Relaxed structures: BaCa2P2

A uniaxial stress strained BaCa2P2 along [11-20]. Positive strain is tensile. Indices refer to the conventional cell of the ordered crystal (P-3m1). The atoms and the rest of the lattice relaxed, so that the only stress is the imposed one.

BaCa2P2 (P-3m1), relaxed in MS-PBEl (VASP):
{"group": "P-3m1", "cell": {"a": 4.807, "c": 7.93}, "sites": [["Ba", "1a", 0, 0, 0], ["Ca", "2d", "1/3", "2/3", 0.3619], ["P", "2d", "1/3", "2/3", 0.742]]}

BaCa2P2 (P-3m1), relaxed in SCAN (VASP):
{"group": "P-3m1", "cell": {"a": 4.764, "c": 7.849}, "sites": [["Ba", "1a", 0, 0, 0], ["Ca", "2d", "1/3", "2/3", 0.3625], ["P", "2d", "1/3", "2/3", 0.7413]]}

BaCa2P2 (P-3m1), relaxed in r2SCANh (our DFT code):
{"group": "P-3m1", "cell": {"a": 4.766, "c": 7.851}, "sites": [["Ba", "1a", 0, 0, 0], ["Ca", "2d", "1/3", "2/3", 0.3623], ["P", "2d", "1/3", "2/3", 0.741]]}

BaCa2P2 (P-3m1), relaxed in rev-vdW-DF2 (CP2K):
{"group": "P-3m1", "cell": {"a": 4.762, "c": 7.863}, "sites": [["Ba", "1a", 0, 0, 0], ["Ca", "2d", "1/3", "2/3", 0.363], ["P", "2d", "1/3", "2/3", 0.7411]]}

BaCa2P2 (P-3m1), -1.5% uniaxial strain along [11-20], relaxed in r2SCAN (our DFT code):
{"group": "C2/m", "cell": {"a": 8.298, "b": 4.695, "c": 7.891, "beta": 90.11}, "sites": [["Ba", "2a", 0, 0, 0], ["Ca", "4i", 0.1652, 0.5, 0.6369], ["P", "4i", 0.1657, 0.5, 0.2592]]}

BaCa2P2 (P-3m1), -1.5% uniaxial strain along [11-20], relaxed in PBEsol (our DFT code):
{"group": "C2/m", "cell": {"a": 8.218, "b": 4.651, "c": 7.761, "beta": 90.09}, "sites": [["Ba", "2a", 0, 0, 0], ["Ca", "4i", 0.1651, 0.5, 0.6378], ["P", "4i", 0.1658, 0.5, 0.2565]]}

BaCa2P2 (P-3m1), -1.5% uniaxial strain along [11-20], relaxed in LDA (GPAW):
{"group": "C2/m", "cell": {"a": 8.149, "b": 4.612, "c": 7.693, "beta": 90.05}, "sites": [["Ba", "2a", 0, 0, 0], ["Ca", "4i", 0.165, 0.5, 0.6372], ["P", "4i", 0.166, 0.5, 0.2569]]}

BaCa2P2 (P-3m1), -1.5% uniaxial strain along [11-20], relaxed in MS-PBEl (VASP):
{"group": "C2/m", "cell": {"a": 8.372, "b": 4.736, "c": 7.963, "beta": 90.18}, "sites": [["Ba", "2a", 0, 0, 0], ["Ca", "4i", 0.1656, 0.5, 0.6376], ["P", "4i", 0.1652, 0.5, 0.2581]]}

BaCa2P2 (P-3m1), -1.5% uniaxial strain along [11-20], relaxed in SCAN (VASP):
{"group": "C2/m", "cell": {"a": 8.292, "b": 4.693, "c": 7.885, "beta": 90.11}, "sites": [["Ba", "2a", 0, 0, 0], ["Ca", "4i", 0.1656, 0.5, 0.6373], ["P", "4i", 0.1655, 0.5, 0.2585]]}

BaCa2P2 (P-3m1), -1.5% uniaxial strain along [11-20], relaxed in r2SCANh (our DFT code):
{"group": "C2/m", "cell": {"a": 8.297, "b": 4.695, "c": 7.888, "beta": 90.12}, "sites": [["Ba", "2a", 0, 0, 0], ["Ca", "4i", 0.1652, 0.5, 0.6371], ["P", "4i", 0.1657, 0.5, 0.2591]]}

BaCa2P2 (P-3m1), -1.5% uniaxial strain along [11-20], relaxed in HSE06 (VASP):
{"group": "C2/m", "cell": {"a": 8.298, "b": 4.694, "c": 7.875, "beta": 90.14}, "sites": [["Ba", "2a", 0, 0, 0], ["Ca", "4i", 0.1653, 0.5, 0.6377], ["P", "4i", 0.1656, 0.5, 0.258]]}

BaCa2P2 (P-3m1), -1.5% uniaxial strain along [11-20], relaxed in rev-vdW-DF2 (CP2K):
{"group": "C2/m", "cell": {"a": 8.289, "b": 4.691, "c": 7.899, "beta": 90.1}, "sites": [["Ba", "2a", 0, 0, 0], ["Ca", "4i", 0.1652, 0.5, 0.6366], ["P", "4i", 0.1658, 0.5, 0.2589]]}

BaCa2P2 (P-3m1), +1.5% uniaxial strain along [11-20], relaxed in r2SCAN (our DFT code):
{"group": "C2/m", "cell": {"a": 8.216, "b": 4.838, "c": 7.818, "beta": 90.12}, "sites": [["Ba", "2a", 0, 0, 0], ["Ca", "4i", 0.1681, 0.5, 0.362], ["P", "4i", 0.1676, 0.5, 0.7409]]}

BaCa2P2 (P-3m1), +1.5% uniaxial strain along [11-20], relaxed in PBEsol (our DFT code):
{"group": "C2/m", "cell": {"a": 8.138, "b": 4.792, "c": 7.678, "beta": 90.1}, "sites": [["Ba", "2a", 0, 0, 0], ["Ca", "4i", 0.1682, 0.5, 0.3608], ["P", "4i", 0.1675, 0.5, 0.7437]]}

BaCa2P2 (P-3m1), +1.5% uniaxial strain along [11-20], relaxed in LDA (GPAW):
{"group": "C2/m", "cell": {"a": 8.07, "b": 4.752, "c": 7.608, "beta": 90.06}, "sites": [["Ba", "2a", 0, 0, 0], ["Ca", "4i", 0.1683, 0.5, 0.3612], ["P", "4i", 0.1673, 0.5, 0.7434]]}

BaCa2P2 (P-3m1), +1.5% uniaxial strain along [11-20], relaxed in MS-PBEl (VASP):
{"group": "C2/m", "cell": {"a": 8.287, "b": 4.88, "c": 7.896, "beta": 90.18}, "sites": [["Ba", "2a", 0, 0, 0], ["Ca", "4i", 0.1676, 0.5, 0.3616], ["P", "4i", 0.1681, 0.5, 0.7419]]}

BaCa2P2 (P-3m1), +1.5% uniaxial strain along [11-20], relaxed in SCAN (VASP):
{"group": "C2/m", "cell": {"a": 8.205, "b": 4.836, "c": 7.818, "beta": 90.13}, "sites": [["Ba", "2a", 0, 0, 0], ["Ca", "4i", 0.1678, 0.5, 0.362], ["P", "4i", 0.1678, 0.5, 0.7413]]}

BaCa2P2 (P-3m1), +1.5% uniaxial strain along [11-20], relaxed in r2SCANh (our DFT code):
{"group": "C2/m", "cell": {"a": 8.216, "b": 4.838, "c": 7.816, "beta": 90.12}, "sites": [["Ba", "2a", 0, 0, 0], ["Ca", "4i", 0.1681, 0.5, 0.3618], ["P", "4i", 0.1676, 0.5, 0.741]]}

BaCa2P2 (P-3m1), +1.5% uniaxial strain along [11-20], relaxed in HSE06 (VASP):
{"group": "C2/m", "cell": {"a": 8.215, "b": 4.837, "c": 7.803, "beta": 90.15}, "sites": [["Ba", "2a", 0, 0, 0], ["Ca", "4i", 0.168, 0.5, 0.3612], ["P", "4i", 0.1677, 0.5, 0.7421]]}

BaCa2P2 (P-3m1), +1.5% uniaxial strain along [11-20], relaxed in rev-vdW-DF2 (CP2K):
{"group": "C2/m", "cell": {"a": 8.208, "b": 4.833, "c": 7.828, "beta": 90.1}, "sites": [["Ba", "2a", 0, 0, 0], ["Ca", "4i", 0.1681, 0.5, 0.3625], ["P", "4i", 0.1675, 0.5, 0.7411]]}

BaCa2P2 (P-3m1), +3% uniaxial strain along [11-20], relaxed in r2SCAN (our DFT code):
{"group": "C2/m", "cell": {"a": 8.176, "b": 4.91, "c": 7.784, "beta": 90.24}, "sites": [["Ba", "2a", 0, 0, 0], ["Ca", "4i", 0.1695, 0.5, 0.3615], ["P", "4i", 0.1685, 0.5, 0.7408]]}

BaCa2P2 (P-3m1), +3% uniaxial strain along [11-20], relaxed in PBEsol (our DFT code):
{"group": "C2/m", "cell": {"a": 8.101, "b": 4.863, "c": 7.638, "beta": 90.21}, "sites": [["Ba", "2a", 0, 0, 0], ["Ca", "4i", 0.1697, 0.5, 0.3602], ["P", "4i", 0.1683, 0.5, 0.7438]]}

BaCa2P2 (P-3m1), +3% uniaxial strain along [11-20], relaxed in LDA (GPAW):
{"group": "C2/m", "cell": {"a": 8.033, "b": 4.822, "c": 7.567, "beta": 90.13}, "sites": [["Ba", "2a", 0, 0, 0], ["Ca", "4i", 0.17, 0.5, 0.3605], ["P", "4i", 0.168, 0.5, 0.7435]]}

BaCa2P2 (P-3m1), +3% uniaxial strain along [11-20], relaxed in MS-PBEl (VASP):
{"group": "C2/m", "cell": {"a": 8.245, "b": 4.952, "c": 7.867, "beta": 90.37}, "sites": [["Ba", "2a", 0, 0, 0], ["Ca", "4i", 0.1693, 0.5, 0.3613], ["P", "4i", 0.169, 0.5, 0.7417]]}

BaCa2P2 (P-3m1), +3% uniaxial strain along [11-20], relaxed in SCAN (VASP):
{"group": "C2/m", "cell": {"a": 8.163, "b": 4.907, "c": 7.771, "beta": 90.22}, "sites": [["Ba", "2a", 0, 0, 0], ["Ca", "4i", 0.1694, 0.5, 0.3606], ["P", "4i", 0.1688, 0.5, 0.7414]]}

BaCa2P2 (P-3m1), +3% uniaxial strain along [11-20], relaxed in r2SCANh (our DFT code):
{"group": "C2/m", "cell": {"a": 8.176, "b": 4.909, "c": 7.782, "beta": 90.25}, "sites": [["Ba", "2a", 0, 0, 0], ["Ca", "4i", 0.1695, 0.5, 0.3613], ["P", "4i", 0.1685, 0.5, 0.741]]}

BaCa2P2 (P-3m1), +3% uniaxial strain along [11-20], relaxed in HSE06 (VASP):
{"group": "C2/m", "cell": {"a": 8.176, "b": 4.909, "c": 7.769, "beta": 90.3}, "sites": [["Ba", "2a", 0, 0, 0], ["Ca", "4i", 0.1693, 0.5, 0.3608], ["P", "4i", 0.1687, 0.5, 0.7421]]}

BaCa2P2 (P-3m1), +3% uniaxial strain along [11-20], relaxed in rev-vdW-DF2 (CP2K):
{"group": "C2/m", "cell": {"a": 8.169, "b": 4.905, "c": 7.795, "beta": 90.21}, "sites": [["Ba", "2a", 0, 0, 0], ["Ca", "4i", 0.1696, 0.5, 0.362], ["P", "4i", 0.1683, 0.5, 0.741]]}

BaCa2P2 (P-3m1), +3% uniaxial strain along [11-20], other dimensions held, relaxed in r2SCAN (our DFT code):
{"group": "C2/m", "cell": {"a": 8.256, "b": 4.91, "c": 7.854, "beta": 90.0}, "sites": [["Ba", "2a", 0, 0, 0], ["Ca", "4i", 0.1686, 0.5, 0.6381], ["P", "4i", 0.1681, 0.5, 0.2601]]}

BaCa2P2 (P-3m1), +3% uniaxial strain along [11-20], other dimensions held, relaxed in PBEsol (our DFT code):
{"group": "C2/m", "cell": {"a": 8.178, "b": 4.863, "c": 7.719, "beta": 90.0}, "sites": [["Ba", "2a", 0, 0, 0], ["Ca", "4i", 0.1687, 0.5, 0.6393], ["P", "4i", 0.168, 0.5, 0.2573]]}

BaCa2P2 (P-3m1), +3% uniaxial strain along [11-20], other dimensions held, relaxed in LDA (GPAW):
{"group": "C2/m", "cell": {"a": 8.109, "b": 4.822, "c": 7.649, "beta": 90.0}, "sites": [["Ba", "2a", 0, 0, 0], ["Ca", "4i", 0.1689, 0.5, 0.6389], ["P", "4i", 0.1678, 0.5, 0.2577]]}

BaCa2P2 (P-3m1), +3% uniaxial strain along [11-20], other dimensions held, relaxed in MS-PBEl (VASP):
{"group": "C2/m", "cell": {"a": 8.327, "b": 4.952, "c": 7.93, "beta": 90.0}, "sites": [["Ba", "2a", 0, 0, 0], ["Ca", "4i", 0.1684, 0.5, 0.6384], ["P", "4i", 0.1684, 0.5, 0.2591]]}

BaCa2P2 (P-3m1), +3% uniaxial strain along [11-20], other dimensions held, relaxed in SCAN (VASP):
{"group": "C2/m", "cell": {"a": 8.252, "b": 4.907, "c": 7.849, "beta": 90.0}, "sites": [["Ba", "2a", 0, 0, 0], ["Ca", "4i", 0.1681, 0.5, 0.6379], ["P", "4i", 0.1683, 0.5, 0.2595]]}

BaCa2P2 (P-3m1), +3% uniaxial strain along [11-20], other dimensions held, relaxed in r2SCANh (our DFT code):
{"group": "C2/m", "cell": {"a": 8.256, "b": 4.909, "c": 7.851, "beta": 90.0}, "sites": [["Ba", "2a", 0, 0, 0], ["Ca", "4i", 0.1686, 0.5, 0.6382], ["P", "4i", 0.1681, 0.5, 0.2599]]}

BaCa2P2 (P-3m1), +3% uniaxial strain along [11-20], other dimensions held, relaxed in HSE06 (VASP):
{"group": "C2/m", "cell": {"a": 8.255, "b": 4.909, "c": 7.839, "beta": 90.0}, "sites": [["Ba", "2a", 0, 0, 0], ["Ca", "4i", 0.1685, 0.5, 0.6389], ["P", "4i", 0.1682, 0.5, 0.2588]]}

BaCa2P2 (P-3m1), +3% uniaxial strain along [11-20], other dimensions held, relaxed in rev-vdW-DF2 (CP2K):
{"group": "C2/m", "cell": {"a": 8.248, "b": 4.905, "c": 7.863, "beta": 90.0}, "sites": [["Ba", "2a", 0, 0, 0], ["Ca", "4i", 0.1686, 0.5, 0.6377], ["P", "4i", 0.168, 0.5, 0.2598]]}
